Relaxed surfaces of SiBr (P-3m1)

Miller indices refer to the conventional cell with roughly a = 3.9 Å, c = 8.4 Å. A slab's termination, or an adsorbate's site, needn't be the most stable one. Unless it was free, the lattice is the bulk crystal's, which may come from another functional.

A (0001) slab (4 Br and 4 Si atoms), relaxed in r2SCAN:
8
Lattice="3.9344 0 0 -1.9672 3.4073 0 0 0 27.4372" pbc="T T F"
Br 1.967 1.136 6.952
Si 1.967 1.136 9.185
Si 0 2.272 9.896
Br 0 2.272 12.131
Br 1.967 1.136 15.306
Si 1.967 1.136 17.541
Si 0 2.272 18.252
Br 0 2.272 20.486
